Relaxed structures from a DFT study of these cases:
- an O vacancy near the interface of amorphous Al2O3 on bixbyite In2O3(001)
- an O vacancy with added H near the interface of amorphous Al2O3 on bixbyite In2O3(001)

They can include metastable forms and reference structures, such as a clean host or a free molecule. Learned potentials proposed many of the starting structures, and made any amorphous part.

A periodic cell (Al44HIn48O138, net moment 1 μB), relaxed in r2SCAN:
231
Lattice="10.1571 0 0 0 10.1571 0 0 0 26.5713" pbc="T T T"
O 9.562 3.196 0.021
O 6.576 4.03 0.104
O 1.963 4.57 0.248
O 3.858 9.396 0.317
In 2.621 7.727 0.974
In 0.085 4.938 1.086
In 0.19 9.799 1.106
In 7.86 2.671 1.17
In 2.713 2.808 1.206
In 5.307 5.393 1.204
In 7.596 7.707 1.162
In 5.248 0.518 1.267
O 9.292 1.217 2.099
O 6.298 9.064 2.124
O 4.207 3.996 2.225
O 1.169 6.428 2.15
O 3.983 6.755 2.298
O 1.707 9.138 2.413
O 3.636 1.318 2.524
O 8.742 4.125 2.495
O 6.757 6.292 2.505
O 9.06 8.628 2.467
O 6.481 1.706 2.62
O 1.362 3.62 2.649
In 7.811 0.099 3.343
In 2.647 5.226 3.322
In 9.976 2.667 3.695
In 0.467 7.743 3.68
In 5.497 7.726 3.664
In 4.907 2.657 3.77
In 2.652 0.143 3.994
In 7.777 5.21 4.064
O 3.989 8.707 4.743
O 1.346 1.699 4.831
O 6.436 3.66 4.828
O 9.09 6.795 4.806
O 6.774 9.169 4.849
O 8.737 1.257 4.87
O 3.65 4.128 4.903
O 1.723 6.34 4.886
O 6.309 6.425 5.231
O 1.242 9.103 5.211
O 4.088 1.321 5.271
O 9.207 4.02 5.265
In 0.15 0.49 6.23
In 2.682 2.699 6.232
In 7.774 2.689 6.236
In 5.215 4.891 6.243
In 0.152 5.573 6.235
In 2.67 7.77 6.22
In 7.747 7.768 6.214
In 5.224 9.958 6.205
O 6.329 1.358 7.184
O 1.27 4.045 7.222
O 4.101 6.436 7.204
O 9.18 9.113 7.178
O 3.642 9.205 7.543
O 1.716 1.279 7.586
O 9.115 1.728 7.65
O 6.8 4.126 7.565
O 8.734 6.359 7.559
O 6.412 8.748 7.624
O 4.022 3.659 7.678
O 1.343 6.813 7.658
In 7.752 0.165 8.398
In 2.689 5.244 8.442
In 4.868 7.795 8.747
In 0.501 2.705 8.767
In 5.578 2.71 8.776
In 9.957 7.79 8.757
In 2.69 0.177 9.103
In 7.776 5.252 9.093
O 6.425 6.835 9.84
O 6.808 1.292 9.946
O 9.132 3.683 9.879
O 1.335 8.772 9.89
O 8.727 9.227 9.942
O 4.024 1.753 9.95
O 1.726 4.139 10.012
O 3.646 6.382 9.983
O 6.375 4.072 10.325
O 9.206 6.451 10.342
O 4.099 9.163 10.319
O 1.265 1.382 10.368
In 5.216 0.543 11.306
In 7.811 2.728 11.271
In 0.164 4.906 11.305
In 5.268 5.629 11.282
In 2.688 7.833 11.288
In 7.736 7.804 11.268
In 0.124 10.012 11.286
In 2.686 2.702 11.355
O 4.15 4.066 12.213
O 6.29 9.149 12.236
O 9.212 1.394 12.388
O 1.256 6.447 12.358
O 6.451 1.826 12.627
O 6.82 6.385 12.617
O 9.096 8.786 12.649
O 8.797 4.136 12.661
O 4.038 6.918 12.702
O 1.682 9.209 12.662
O 1.418 3.681 12.822
O 3.637 1.345 12.875
In 7.698 0.157 13.406
In 2.773 5.314 13.41
In 4.964 2.792 13.809
In 0.401 7.765 13.782
In 10.018 2.753 13.922
In 5.525 7.802 13.913
In 7.916 5.347 14.153
In 2.558 0.094 14.251
O 4.067 4.475 14.884
O 8.958 7.002 14.92
O 6.978 9.024 14.879
O 6.751 3.625 15.031
O 4.15 9.116 15.036
O 1.1 1.442 15.125
O 8.704 1.155 15.201
O 5.801 1.336 15.199
O 2.107 6.292 15.263
O 6.201 6.266 15.282
O 9.378 4.171 15.388
O 1.117 8.926 15.447
Al 7.283 2.061 15.756
Al 7.962 8.084 15.923
Al 4.771 0.248 16.074
Al 10.131 0.199 16.095
Al 5.899 4.766 16.114
Al 3.111 5.014 16.314
O 3.375 1.264 16.407
O 1.677 3.932 16.467
Al 1.712 7.406 16.626
Al 0.113 4.831 16.729
Al 1.904 2.132 16.766
O 9.113 9.072 16.911
O 4.635 4.1 17.183
O 7.401 4.912 17.332
O 0.208 6.543 17.266
O 7.016 7.678 17.363
O 7.366 2.112 17.532
O 5.662 10.021 17.517
O 0.589 1.126 17.551
O 3.074 6.305 17.584
O 1.427 8.602 17.986
Al 7.994 3.565 18.348
Al 9.826 8.115 18.315
O 9.775 4.012 18.36
Al 7.4 6.324 18.355
Al 5.862 8.489 18.46
O 2.398 2.821 18.566
Al 4.138 3.193 18.585
Al 6.588 0.888 18.679
O 4.201 8.258 18.989
O 5.891 6.482 19.239
Al 0.725 0.69 19.261
Al 3.844 6.417 19.263
Al 2.566 8.741 19.284
O 5.032 1.798 19.38
Al 1.054 3.646 19.431
O 8.725 6.957 19.401
O 6.817 9.449 19.582
O 9.728 9.503 19.625
O 6.913 3.906 19.684
O 4.19 4.565 19.692
O 2.436 0.266 19.785
O 7.739 1.45 20.039
O 2.193 7.233 20.083
O 0.353 2.181 20.232
Al 5.911 5.232 20.577
Al 4.07 0.846 20.72
O 1.805 4.714 20.652
Al 8.224 9.857 20.671
H 2.246 2.169 20.868
Al 6.51 2.555 20.903
O 4.33 6.26 21.242
Al 8.463 6.818 21.213
O 3.051 2.328 21.4
Al 1.503 6.341 21.415
Al 3.632 4.362 21.478
Al 9.319 2.283 21.64
O 5.566 1.188 21.738
O 7.23 5.702 21.669
O 5.418 3.881 21.75
O 7.84 8.4 21.79
O 3.75 9.444 21.761
O 9.962 6.162 21.921
O 9.177 0.544 22.035
O 7.788 2.986 22.077
Al 3.989 7.677 22.242
O 0.224 3.391 22.592
O 2.324 7.288 22.721
O 1.491 0.969 22.963
Al 1.869 2.825 23.068
Al 6.897 4.204 23.096
O 2.87 4.336 23.077
Al 2.93 10.129 23.177
Al 10.15 0.06 23.429
Al 9.921 4.984 23.367
Al 6.926 8.292 23.366
Al 5.718 1.168 23.499
O 5.208 7.749 23.514
O 0.097 8.544 23.925
O 6.886 10.014 23.997
O 4.07 0.931 24.086
O 8.402 4.673 24.124
O 6.093 5.383 24.133
O 6.151 2.723 24.152
O 7.946 7.35 24.415
O 0.888 5.816 24.456
Al 1.729 7.623 24.488
O 2.519 9.268 24.592
O 9.466 1.031 24.792
O 1.659 3.04 24.787
Al 4.85 6.335 24.921
Al 2.422 4.822 25.106
Al 7.471 5.763 25.273
O 3.132 6.718 25.278
Al 7.902 0.337 25.409
Al 9.432 7.759 25.399
O 4.216 4.575 25.576
Al 0.426 2.175 25.671
Al 5.335 3.201 25.651
Al 3.197 0.41 25.752
O 6.045 6.73 26.272
O 0.894 7.998 26.264
O 8.606 9.13 26.312
O 4.213 1.94 26.421
O 1.564 1.06 26.549
O 6.893 1.191 26.5
O 8.795 6.32 26.518

A periodic cell (Al44HIn48O138, charge -1), relaxed in r2SCAN:
231
Lattice="10.1571 0 0 0 10.1571 0 0 0 26.5713" pbc="T T T"
O 9.623 3.196 -0.002
O 8.78 6.304 0.019
O 6.497 4.055 0.086
O 3.854 9.531 0.295
O 2.001 4.624 0.361
In 2.676 7.833 0.941
In 0.182 9.85 1.019
In 7.878 2.68 1.062
In 0.064 4.944 1.097
In 7.577 7.771 1.118
In 5.281 0.6 1.189
In 2.691 2.788 1.175
In 5.326 5.443 1.238
O 9.31 1.236 2.085
O 6.27 9.109 2.121
O 4.189 4.044 2.212
O 1.15 6.445 2.169
O 3.98 6.814 2.32
O 1.695 9.211 2.411
O 3.653 1.355 2.517
O 8.711 4.114 2.479
O 6.77 6.346 2.515
O 9.039 8.672 2.473
O 6.494 1.754 2.595
O 1.362 3.61 2.671
In 7.801 0.129 3.297
In 2.625 5.251 3.277
In 0.456 7.787 3.638
In 5.5 7.77 3.649
In 4.904 2.687 3.73
In 9.958 2.666 3.662
In 2.652 0.173 3.969
In 7.777 5.229 4.041
O 1.332 1.708 4.832
O 6.426 3.681 4.819
O 9.091 6.813 4.8
O 3.99 8.735 4.751
O 6.776 9.198 4.848
O 8.723 1.269 4.86
O 3.641 4.148 4.889
O 1.723 6.359 4.881
O 6.303 6.445 5.228
O 1.24 9.117 5.208
O 4.089 1.344 5.262
O 9.195 4.035 5.252
In 0.142 0.5 6.213
In 2.675 2.715 6.207
In 7.766 2.699 6.216
In 5.205 4.901 6.222
In 0.151 5.591 6.206
In 2.662 7.781 6.202
In 7.742 7.783 6.197
In 5.216 9.972 6.193
O 6.327 1.364 7.177
O 1.258 4.054 7.201
O 4.092 6.443 7.193
O 9.174 9.123 7.173
O 8.724 6.366 7.549
O 3.635 9.208 7.539
O 1.713 1.286 7.578
O 9.107 1.732 7.636
O 6.789 4.129 7.551
O 1.331 6.822 7.647
O 6.403 8.754 7.619
O 4.015 3.665 7.665
In 7.747 0.167 8.397
In 2.676 5.248 8.427
In 4.859 7.796 8.744
In 0.497 2.704 8.756
In 5.567 2.708 8.768
In 9.944 7.789 8.755
In 2.675 0.169 9.1
In 7.766 5.25 9.084
O 6.415 6.832 9.835
O 6.789 1.284 9.939
O 4.015 1.735 9.924
O 9.115 3.666 9.861
O 1.327 8.76 9.887
O 8.72 9.218 9.935
O 1.714 4.128 9.979
O 3.632 6.385 9.96
O 6.369 4.068 10.299
O 9.192 6.437 10.328
O 4.09 9.156 10.314
O 1.25 1.365 10.355
In 5.196 0.535 11.328
In 2.683 2.682 11.344
In 7.786 2.712 11.276
In 0.139 4.88 11.298
In 5.25 5.611 11.278
In 2.685 7.824 11.3
In 7.73 7.796 11.282
In 0.122 9.996 11.309
O 4.142 4.037 12.162
O 6.288 9.138 12.238
O 1.237 6.431 12.333
O 9.178 1.37 12.375
O 6.425 1.819 12.634
O 8.755 4.119 12.634
O 6.806 6.367 12.607
O 9.103 8.766 12.646
O 1.357 3.649 12.745
O 4.035 6.878 12.683
O 1.692 9.192 12.663
O 3.631 1.304 12.84
In 7.676 0.131 13.444
In 2.735 5.271 13.377
In 0.415 7.738 13.81
In 4.93 2.736 13.867
In 9.998 2.725 13.922
In 5.527 7.74 13.94
In 7.879 5.31 14.152
In 2.581 0.061 14.29
O 3.812 4.238 14.802
O 8.931 6.98 14.871
O 6.999 8.947 14.895
O 4.18 9.036 15.003
O 1.078 1.411 15.073
O 6.726 3.573 15.089
O 8.695 1.127 15.201
O 5.826 1.228 15.194
O 2.148 6.297 15.234
O 9.35 4.166 15.331
O 6.117 6.142 15.262
O 1.128 8.907 15.445
Al 7.267 2.003 15.788
Al 8.026 8.067 15.967
Al 4.805 0.127 16.097
Al 0.003 0.171 16.098
O 3.368 1.163 16.247
Al 6.067 4.745 16.283
Al 3.071 4.926 16.279
O 1.61 3.869 16.397
Al 1.94 2.092 16.726
Al 0.063 4.768 16.726
Al 1.699 7.3 16.677
O 9.166 9.059 16.927
O 4.653 4.092 17.11
O 0.133 6.501 17.198
O 7.501 4.869 17.404
O 7.111 7.586 17.381
O 0.663 1.07 17.525
O 7.314 2.065 17.547
O 2.877 6.12 17.625
O 5.62 9.886 17.582
O 1.493 8.498 18.033
O 9.787 3.923 18.313
O 2.477 2.786 18.445
Al 8.026 3.45 18.438
Al 7.638 6.303 18.438
Al 9.895 8.127 18.382
Al 4.196 3.2 18.555
Al 5.893 8.287 18.599
Al 6.541 0.813 18.722
O 4.171 7.99 18.955
Al 0.794 0.687 19.27
O 5.038 1.814 19.357
Al 1.12 3.581 19.357
Al 3.374 6.215 19.399
O 6.25 6.601 19.417
Al 2.641 8.721 19.368
O 8.953 6.931 19.484
O 6.853 9.414 19.616
O 9.761 9.532 19.599
O 2.507 0.281 19.733
O 6.962 3.938 19.73
O 4.307 4.561 19.652
O 7.755 1.476 20.007
O 0.339 2.172 20.143
O 1.895 4.902 20.212
O 2.138 7.33 20.302
Al 5.97 5.347 20.631
Al 8.282 9.837 20.681
Al 3.985 1.009 20.778
Al 6.531 2.584 20.917
O 4.337 6.294 21.194
Al 8.635 6.769 21.315
Al 3.729 4.22 21.403
Al 9.306 2.287 21.546
O 3.099 2.465 21.514
Al 1.686 6.171 21.635
O 5.587 1.24 21.706
O 5.477 3.952 21.786
O 7.338 5.688 21.775
O 7.948 8.367 21.816
O 3.811 9.518 21.754
O 9.22 0.571 22.005
O 7.796 2.953 22.099
O 10.107 6.119 22.082
Al 4.014 7.748 22.199
H 1.372 9.554 22.23
O 0.172 3.478 22.366
O 2.541 4.71 22.642
Al 1.826 3.004 22.845
O 2.455 7.303 22.878
Al 2.737 0.034 23.082
Al 6.997 4.222 23.095
Al 0.149 0.048 23.326
O 1.492 1.34 23.419
Al 6.98 8.257 23.355
Al 5.705 1.152 23.459
Al 10.068 4.908 23.524
O 5.253 7.686 23.491
O 4.062 0.917 24.024
O 0.073 8.582 24.03
O 6.874 9.982 23.97
O 6.174 2.697 24.141
O 8.481 4.636 24.202
O 6.132 5.314 24.214
O 7.951 7.309 24.457
Al 1.736 7.771 24.488
O 1.332 3.6 24.564
O 2.493 9.367 24.607
O 0.78 6.093 24.678
O 9.458 1.032 24.754
Al 4.84 6.368 24.86
Al 7.94 0.307 25.336
O 4.056 4.616 25.27
Al 2.294 5.074 25.271
Al 7.5 5.736 25.3
Al 0.44 2.273 25.427
Al 9.488 7.687 25.4
Al 5.273 3.335 25.503
O 3.128 6.849 25.458
Al 3.231 0.507 25.639
O 6 6.741 26.287
O 8.589 9.095 26.298
O 1.637 1.287 26.414
O 4.25 2.055 26.374
O 0.879 8.154 26.405
O 6.974 1.134 26.508

A periodic cell (Al44HIn48O138, charge -1), relaxed in r2SCAN:
231
Lattice="10.1571 0 0 0 10.1571 0 0 0 26.5713" pbc="T T T"
O 6.489 4.004 0.106
O 2.003 4.66 0.416
O 3.82 9.425 0.366
In 2.607 7.744 0.971
In 0.169 9.829 1.044
In 7.879 2.648 1.054
In 0.037 4.915 1.082
In 2.644 2.77 1.2
In 5.282 5.391 1.217
In 7.557 7.714 1.154
In 5.209 0.555 1.275
O 9.264 1.211 2.089
O 6.246 9.065 2.141
O 4.161 4.008 2.236
O 1.103 6.429 2.175
O 3.949 6.762 2.327
O 1.658 9.164 2.428
O 8.69 4.089 2.469
O 6.728 6.294 2.517
O 9.015 8.647 2.483
O 3.599 1.325 2.558
O 6.462 1.72 2.632
O 1.326 3.586 2.684
In 7.766 0.101 3.315
In 2.596 5.22 3.288
In 9.924 2.639 3.673
In 5.465 7.727 3.659
In 0.421 7.76 3.661
In 4.875 2.661 3.755
In 2.614 0.138 3.994
In 7.746 5.195 4.043
O 1.3 1.684 4.842
O 6.401 3.658 4.833
O 9.056 6.783 4.803
O 3.96 8.704 4.755
O 8.697 1.243 4.87
O 3.61 4.125 4.904
O 1.692 6.334 4.885
O 6.745 9.168 4.858
O 6.276 6.418 5.232
O 1.209 9.09 5.227
O 4.058 1.318 5.283
O 9.167 4.01 5.253
In 0.114 0.48 6.227
In 2.646 2.693 6.218
In 7.74 2.677 6.227
In 5.179 4.879 6.232
In 0.121 5.566 6.214
In 2.637 7.755 6.212
In 7.713 7.759 6.205
In 5.192 9.948 6.202
O 6.303 1.344 7.184
O 1.232 4.033 7.204
O 4.069 6.424 7.196
O 9.145 9.102 7.177
O 8.701 6.347 7.55
O 3.61 9.187 7.541
O 1.687 1.267 7.585
O 9.083 1.714 7.645
O 6.767 4.113 7.557
O 6.38 8.736 7.626
O 3.991 3.647 7.672
O 1.305 6.799 7.651
In 7.722 0.15 8.406
In 2.654 5.231 8.432
In 0.475 2.687 8.764
In 5.546 2.696 8.775
In 4.838 7.78 8.75
In 9.924 7.776 8.759
In 2.66 0.157 9.103
In 7.742 5.24 9.088
O 6.398 6.824 9.84
O 6.771 1.276 9.943
O 3.997 1.724 9.926
O 9.095 3.658 9.86
O 1.31 8.752 9.88
O 8.705 9.209 9.939
O 1.693 4.113 9.977
O 3.615 6.373 9.958
O 6.348 4.06 10.303
O 9.168 6.428 10.323
O 4.078 9.149 10.313
O 1.236 1.355 10.36
In 5.18 0.53 11.332
In 2.666 2.676 11.345
In 7.769 2.709 11.277
In 0.12 4.875 11.292
In 5.236 5.608 11.283
In 2.671 7.819 11.293
In 7.718 7.79 11.288
In 0.112 9.984 11.314
O 4.125 4.03 12.155
O 6.278 9.136 12.235
O 1.224 6.429 12.294
O 9.165 1.369 12.364
O 6.411 1.819 12.635
O 8.733 4.123 12.634
O 6.792 6.366 12.611
O 9.101 8.754 12.649
O 1.343 3.652 12.74
O 4.026 6.881 12.674
O 1.689 9.187 12.661
O 3.625 1.308 12.84
In 7.671 0.132 13.432
In 2.716 5.277 13.359
In 0.425 7.714 13.812
In 4.922 2.744 13.868
In 9.976 2.739 13.912
In 5.512 7.741 13.946
In 7.856 5.321 14.163
In 2.575 0.067 14.285
O 3.842 4.296 14.784
O 8.919 6.992 14.876
O 6.99 8.964 14.886
O 4.173 9.033 15.012
O 1.066 1.437 15.052
O 6.715 3.585 15.093
O 8.689 1.14 15.183
O 5.822 1.246 15.2
O 2.063 6.339 15.155
O 9.333 4.189 15.323
O 6.087 6.145 15.264
O 1.114 8.937 15.43
Al 7.269 2.019 15.785
Al 8.029 8.101 15.956
Al 4.801 0.141 16.092
Al 10.153 0.207 16.084
O 3.343 1.154 16.196
O 1.612 3.91 16.329
Al 6.017 4.742 16.283
Al 3.094 4.923 16.273
Al 1.709 7.367 16.612
Al 1.943 2.127 16.68
Al 0.088 4.831 16.671
O 9.166 9.092 16.927
O 4.617 4.042 17.108
O 0.159 6.555 17.178
O 7.467 4.919 17.392
O 7.089 7.621 17.352
O 0.652 1.124 17.505
O 7.394 2.089 17.543
O 2.907 6.204 17.525
O 5.631 9.93 17.578
O 1.529 8.558 17.989
O 9.808 3.988 18.267
O 2.462 2.832 18.36
Al 8.053 3.522 18.393
Al 7.647 6.362 18.409
Al 9.941 8.168 18.36
Al 5.921 8.347 18.59
Al 6.595 0.855 18.7
Al 4.177 3.258 18.687
O 4.192 8.038 18.947
Al 0.809 0.764 19.246
O 5.179 1.867 19.347
Al 1.135 3.632 19.287
Al 3.394 6.325 19.298
Al 2.655 8.788 19.342
O 8.983 6.978 19.443
O 4.455 4.826 19.496
O 6.341 6.724 19.48
O 6.915 9.457 19.576
O 9.818 9.575 19.603
O 2.524 0.347 19.699
O 7.043 3.976 19.733
O 7.822 1.486 20.055
O 1.949 4.964 20.103
O 0.37 2.255 20.156
O 2.119 7.382 20.243
H 3.507 2.957 20.422
Al 6.008 5.387 20.582
Al 8.315 9.861 20.664
Al 3.929 1.074 20.827
Al 6.509 2.589 20.875
Al 3.756 4.404 21.247
O 4.286 6.315 21.241
Al 8.597 6.799 21.247
Al 9.279 2.299 21.538
Al 1.671 6.168 21.548
O 5.559 1.249 21.725
O 5.458 3.976 21.712
O 7.332 5.716 21.777
O 7.945 8.393 21.8
O 3.688 9.493 21.8
O 9.276 0.563 22.019
O 10.076 6.093 21.977
O 2.904 1.775 22.101
O 7.761 2.953 22.105
Al 3.942 7.771 22.25
O 0.143 3.401 22.536
O 2.527 4.554 22.511
O 2.363 7.253 22.836
Al 1.815 2.907 22.969
Al 6.938 4.227 23.085
Al 2.882 0.293 23.162
Al 6.947 8.246 23.327
Al 9.961 4.97 23.429
Al 10.025 0.105 23.547
Al 5.738 1.173 23.476
O 5.219 7.711 23.511
O 1.27 1.158 23.67
O 0.072 8.583 23.985
O 6.886 9.973 23.965
O 4.194 0.875 24.239
O 6.148 2.735 24.153
O 8.431 4.656 24.183
O 6.102 5.362 24.174
O 7.945 7.328 24.436
Al 1.743 7.749 24.467
O 2.565 9.324 24.513
O 0.795 5.968 24.608
O 1.618 3.393 24.703
O 9.278 1.031 24.903
Al 4.828 6.369 24.879
Al 2.314 5.005 25.303
Al 7.468 5.754 25.275
Al 7.8 0.248 25.44
Al 0.488 2.165 25.432
O 4.106 4.614 25.396
O 3.102 6.811 25.424
Al 9.456 7.697 25.402
Al 5.243 3.249 25.575
Al 3.216 0.387 25.72
O 6.005 6.721 26.295
O 0.868 8.122 26.341
O 8.548 9.059 26.334
O 1.593 1.142 26.501
O 4.189 2.018 26.472
O 6.845 1.116 26.557
O 9.662 3.152 26.553
O 8.771 6.292 26.564

A periodic cell (Al44HIn48O138, charge -1), relaxed in r2SCAN:
231
Lattice="10.1571 0 0 0 10.1571 0 0 0 26.5713" pbc="T T T"
O 6.495 4.022 0.138
O 2.01 4.537 0.305
O 3.906 9.486 0.423
In 2.699 7.776 0.952
In 7.918 2.703 1.092
In 0.106 4.966 1.06
In 0.24 9.851 1.059
In 2.715 2.779 1.231
In 5.35 5.434 1.245
In 7.622 7.766 1.15
In 5.32 0.598 1.27
O 9.334 1.249 2.101
O 6.329 9.104 2.146
O 4.212 4.041 2.239
O 1.203 6.436 2.151
O 4.017 6.794 2.344
O 1.729 9.175 2.43
O 8.757 4.143 2.471
O 6.797 6.343 2.521
O 9.086 8.673 2.483
O 3.674 1.351 2.566
O 6.529 1.757 2.642
O 1.387 3.625 2.69
In 7.84 0.129 3.326
In 2.66 5.246 3.307
In 0.488 7.767 3.648
In 9.983 2.679 3.678
In 5.522 7.767 3.663
In 4.924 2.687 3.767
In 2.667 0.16 3.994
In 7.795 5.228 4.048
O 1.347 1.704 4.838
O 6.446 3.691 4.83
O 9.106 6.814 4.801
O 4.006 8.728 4.762
O 8.746 1.277 4.874
O 3.657 4.145 4.912
O 1.734 6.357 4.884
O 6.793 9.199 4.86
O 6.317 6.444 5.234
O 1.25 9.113 5.22
O 4.098 1.342 5.289
O 9.206 4.035 5.257
In 0.15 0.497 6.225
In 2.68 2.711 6.224
In 7.775 2.701 6.229
In 5.216 4.908 6.239
In 0.154 5.592 6.218
In 2.668 7.78 6.217
In 7.75 7.782 6.207
In 5.225 9.966 6.208
O 6.333 1.366 7.177
O 1.258 4.051 7.201
O 4.093 6.444 7.2
O 9.176 9.121 7.176
O 8.721 6.361 7.55
O 3.632 9.211 7.545
O 1.709 1.287 7.584
O 9.107 1.727 7.642
O 6.789 4.127 7.555
O 1.328 6.821 7.65
O 6.401 8.751 7.625
O 4.014 3.67 7.674
In 7.743 0.168 8.402
In 2.67 5.246 8.434
In 0.487 2.708 8.763
In 5.555 2.703 8.771
In 4.849 7.801 8.756
In 9.933 7.785 8.762
In 2.66 0.167 9.108
In 7.75 5.252 9.091
O 9.095 3.668 9.85
O 6.399 6.829 9.833
O 6.769 1.28 9.935
O 3.995 1.736 9.923
O 1.31 8.761 9.883
O 8.704 9.213 9.933
O 1.695 4.132 9.979
O 3.614 6.389 9.961
O 6.34 4.069 10.293
O 9.171 6.441 10.328
O 4.066 9.154 10.319
O 1.231 1.364 10.355
In 5.167 0.536 11.331
In 2.658 2.684 11.346
In 7.757 2.712 11.267
In 0.111 4.881 11.301
In 5.222 5.609 11.279
In 2.656 7.821 11.304
In 7.705 7.798 11.286
In 0.098 9.996 11.309
O 4.113 4.036 12.167
O 6.258 9.136 12.226
O 1.209 6.431 12.332
O 9.144 1.37 12.356
O 6.391 1.819 12.627
O 8.702 4.124 12.603
O 6.765 6.372 12.597
O 9.075 8.772 12.643
O 1.327 3.652 12.738
O 4 6.875 12.681
O 1.658 9.19 12.657
O 3.596 1.306 12.835
In 7.639 0.133 13.434
In 2.705 5.27 13.386
In 0.378 7.732 13.813
In 4.898 2.734 13.867
In 9.949 2.727 13.895
In 5.48 7.737 13.946
In 7.809 5.304 14.141
In 2.533 0.07 14.282
O 3.807 4.257 14.813
O 8.867 6.989 14.838
O 6.95 8.952 14.879
O 1.026 1.419 15.049
O 4.12 9.032 14.994
O 6.676 3.552 15.091
O 8.646 1.141 15.18
O 5.767 1.216 15.188
O 9.329 4.22 15.237
O 6.038 6.112 15.242
O 2.097 6.298 15.23
O 1.089 8.918 15.439
Al 7.207 1.981 15.8
Al 7.986 8.078 15.946
Al 4.739 0.124 16.09
Al 10.111 0.188 16.079
O 3.308 1.17 16.241
Al 5.977 4.715 16.28
Al 3.038 4.921 16.29
O 1.573 3.878 16.357
Al 0.044 4.856 16.603
Al 1.876 2.101 16.712
Al 1.671 7.328 16.671
O 9.106 9.088 16.903
O 0.085 6.57 17.123
O 4.569 4.065 17.152
O 7.061 7.567 17.335
O 7.4 4.836 17.383
O 0.617 1.067 17.503
O 7.275 2.031 17.555
O 2.839 6.127 17.621
O 5.553 9.852 17.557
O 1.454 8.493 18.045
O 9.705 4.084 18.143
Al 8.023 3.43 18.415
Al 7.606 6.283 18.377
Al 9.841 8.184 18.353
O 2.346 2.794 18.46
Al 4.085 3.163 18.599
Al 5.835 8.242 18.564
Al 6.446 0.765 18.724
O 4.119 7.994 18.969
Al 0.953 3.694 19.229
Al 0.683 0.808 19.287
O 4.913 1.741 19.345
Al 3.299 6.188 19.411
O 6.203 6.538 19.357
O 8.905 6.967 19.428
Al 2.586 8.751 19.375
O 6.793 9.332 19.583
O 9.709 9.578 19.587
O 6.949 3.882 19.726
O 4.197 4.502 19.731
O 2.389 0.303 19.803
O 10.025 2.363 19.822
O 7.596 1.361 20.011
O 1.691 5 20.106
O 2.175 7.367 20.373
Al 5.994 5.315 20.61
Al 8.206 9.868 20.653
Al 3.967 1.001 20.815
Al 6.611 2.542 20.954
O 4.381 6.254 21.227
Al 8.598 6.825 21.24
H 1.056 1.94 21.465
Al 3.829 4.178 21.533
Al 9.51 2.326 21.619
Al 1.658 6.14 21.62
O 5.608 1.206 21.745
O 3.277 2.441 21.663
O 7.374 5.689 21.727
O 5.569 3.937 21.822
O 7.906 8.396 21.803
O 3.752 9.505 21.797
O 9.228 0.55 22.004
O 7.889 2.931 22.105
O 10.066 6.223 22.055
Al 4.003 7.705 22.175
O 2.489 4.685 22.562
Al 1.77 2.813 22.735
O 0.121 3.558 22.666
O 2.444 7.309 22.891
Al 7.03 4.225 23.093
O 1.562 0.927 23.294
Al 6.964 8.297 23.344
Al 3.011 10.123 23.282
Al 0.018 0.074 23.418
Al 5.791 1.182 23.484
Al 9.948 5.082 23.467
O 5.238 7.745 23.492
O 0.167 8.58 24.001
O 6.946 10.014 23.997
O 4.212 0.874 24.188
O 6.235 2.724 24.178
O 8.446 4.714 24.237
O 6.151 5.398 24.152
O 7.981 7.4 24.454
O 1.737 3.191 24.592
O 0.888 5.919 24.627
Al 1.807 7.685 24.551
O 2.654 9.251 24.725
O 9.491 1.062 24.8
Al 4.852 6.362 24.866
Al 2.359 4.858 25.182
O 4.144 4.574 25.278
Al 7.487 5.832 25.274
Al 7.949 0.355 25.389
Al 9.487 7.787 25.418
Al 0.534 2.25 25.511
O 3.168 6.777 25.497
Al 5.303 3.264 25.567
Al 3.284 0.451 25.776
O 6.041 6.737 26.287
O 8.634 9.155 26.332
O 0.9 8.098 26.377
O 1.636 1.168 26.521
O 6.974 1.172 26.542
O 4.259 2.017 26.459
O 9.666 3.211 26.555
O 8.811 6.356 26.565
